Relaxed structures: I-42m Cu2HgSiTe4(110) on Pm-3m BaSnO3(110)

1 cell of Cu2HgSiTe4(110) on 2 of BaSnO3(110), with [1-11] along [1-11]; the film is strained by −1.1% and −4.7% in the plane and +2.2% along its normal. The learned potential PET-MAD placed the film on the substrate, for up to three pairs of terminations. DFT then relaxed up to 6 Å on each side of the interface, with the rest of the substrate held and the rest of the film rigid, and the same atoms of each slab alone.

The interface (14 Ba, 12 Cu, 6 Hg, 42 O, 6 Si, 14 Sn and 24 Te atoms), relaxed in r2SCAN+rVV10:
118
Lattice="4.1233 5.8312 0 -4.1233 5.8312 0 0 0 61.44" pbc="T T F"
O -2.061 4.471 6.877
O 2.063 4.471 6.877
Ba 0.001 5.684 7.886
Ba 0.001 11.515 7.886
O 0.001 2.621 8.029
O 0.001 8.452 8.029
Sn -2.06 2.974 8.126
Sn 2.063 2.974 8.126
O -2.061 7.136 9.325
O 2.062 7.136 9.325
O -2.065 4.23 9.697
O 2.058 4.23 9.697
O -0.001 0.017 10.956
Ba -0.003 2.889 11.007
Sn -2.062 5.826 10.96
O -0.001 5.848 10.956
Sn 2.061 5.826 10.96
Ba -0.002 8.72 11.007
O -2.062 4.373 12.429
O 2.062 4.373 12.429
O -2.062 7.289 12.429
O 2.062 7.289 12.429
Ba 0 0 13.887
Sn -2.062 2.916 13.887
O 0 2.916 13.887
Sn 2.062 2.916 13.887
Ba 0 5.831 13.887
O 0 8.747 13.887
O -2.062 4.373 15.345
O 2.062 4.373 15.345
O -2.062 7.289 15.345
O 2.062 7.289 15.345
O 0 0 16.803
Ba 0 2.916 16.803
Sn -2.062 5.831 16.803
O 0 5.831 16.803
Sn 2.062 5.831 16.803
Ba 0 8.747 16.803
O -2.062 4.373 18.261
O 2.062 4.373 18.261
O -2.062 7.289 18.261
O 2.062 7.289 18.261
Ba 0 0 19.718
Sn -2.062 2.916 19.718
O 0 2.916 19.718
Sn 2.062 2.916 19.718
Ba 0 5.831 19.718
O 0 8.747 19.718
O -2.062 4.373 21.176
O 2.062 4.373 21.176
O -2.062 7.289 21.176
O 2.062 7.289 21.176
O -0.004 0.013 22.643
Ba -0.019 2.894 22.614
Sn -2.065 5.814 22.635
O -0.001 5.848 22.643
Sn 2.06 5.842 22.641
Ba 0.013 8.728 22.614
O -2.062 4.248 23.943
O 2.054 4.306 23.966
O -2.068 7.142 24.234
O 2.057 7.194 24.241
Sn 2.053 2.955 25.435
O 0.028 2.719 25.488
O -0.044 8.562 25.477
Sn -2.068 2.972 25.566
Ba -0.027 5.731 25.608
Ba 0.016 11.551 25.636
O -2.064 4.568 26.71
O 2.06 4.38 26.79
Te 2.082 7.241 28.217
Cu 1.676 4.671 28.609
Te -0.47 4.833 29.948
Te 0.045 10.536 29.902
Si 1.897 8.829 30.103
Hg 1.851 3.308 30.75
Te 1.911 7.307 32.145
Cu 3.886 5.708 32.221
Cu -0.118 5.795 32.269
Te -2.262 7.17 32.588
Si 1.87 2.967 34.53
Te -0.024 4.613 34.531
Hg 1.879 8.76 34.529
Te -0.348 10.428 34.533
Te -2.268 7.273 36.551
Cu -0.207 5.836 36.748
Cu 3.915 5.843 36.742
Te 1.852 7.276 36.934
Hg 1.879 2.929 38.954
Te -0.348 4.597 38.958
Si 1.87 8.798 38.956
Te -0.024 10.444 38.956
Te 1.855 7.273 40.976
Cu -0.208 5.843 41.167
Cu 3.916 5.836 41.173
Te -2.271 7.276 41.359
Si 1.87 2.967 43.381
Te -0.024 4.613 43.381
Hg 1.879 8.76 43.379
Te -0.348 10.428 43.384
Te -2.268 7.273 45.401
Cu -0.207 5.836 45.598
Cu 3.915 5.843 45.593
Te 1.852 7.276 45.784
Hg 1.879 2.929 47.805
Te -0.348 4.597 47.809
Si 1.87 8.798 47.806
Te -0.024 10.444 47.807
Te 1.82 7.19 49.748
Cu 3.997 5.941 49.946
Cu -0.264 5.677 50.175
Te -2.196 7.361 50.276
Hg -1.928 3.353 51.588
Te -0.283 10.417 52.077
Si 1.899 2.973 52.409
Te 0.141 4.785 52.553
Cu -3.531 6.15 53.713
Te -1.872 7.67 54.556

The strained slab of I-42m Cu2HgSiTe4(110) alone (12 Cu, 6 Hg, 6 Si and 24 Te atoms), relaxed in r2SCAN+rVV10:
48
Lattice="4.1233 5.8312 0 -4.1233 5.8312 0 0 0 40.32" pbc="T T F"
Te 1.876 7.396 6.869
Cu 1.866 5.182 7.994
Te -0.519 4.748 8.868
Te 0.131 10.575 8.866
Si 1.87 8.669 8.953
Hg 1.869 3.318 9.699
Te 1.864 7.257 11.077
Cu -0.154 5.727 11.186
Cu 3.871 5.71 11.186
Te -2.267 7.154 11.516
Si 1.86 2.925 13.468
Te -0.034 4.571 13.469
Hg 1.869 8.719 13.467
Te -0.358 10.387 13.471
Te -2.278 7.232 15.489
Cu -0.217 5.795 15.685
Cu 3.905 5.801 15.68
Te 1.843 7.234 15.871
Hg 1.869 2.888 17.892
Te -0.358 4.556 17.896
Si 1.86 8.757 17.893
Te -0.034 10.402 17.894
Te 1.845 7.232 19.914
Cu -0.218 5.801 20.105
Cu 3.906 5.795 20.111
Te -2.281 7.234 20.297
Si 1.86 2.925 22.319
Te -0.034 4.571 22.319
Hg 1.869 8.719 22.317
Te -0.358 10.387 22.321
Te -2.278 7.232 24.339
Cu -0.217 5.795 24.536
Cu 3.905 5.801 24.53
Te 1.843 7.234 24.722
Hg 1.869 2.888 26.742
Te -0.358 4.556 26.746
Si 1.86 8.757 26.744
Te -0.034 10.402 26.744
Te 1.81 7.148 28.686
Cu 3.987 5.9 28.884
Cu -0.274 5.635 29.113
Te -2.206 7.32 29.214
Hg -1.938 3.311 30.525
Te -0.293 10.376 31.015
Si 1.889 2.931 31.346
Te 0.131 4.744 31.49
Cu -3.541 6.108 32.651
Te -1.882 7.629 33.494
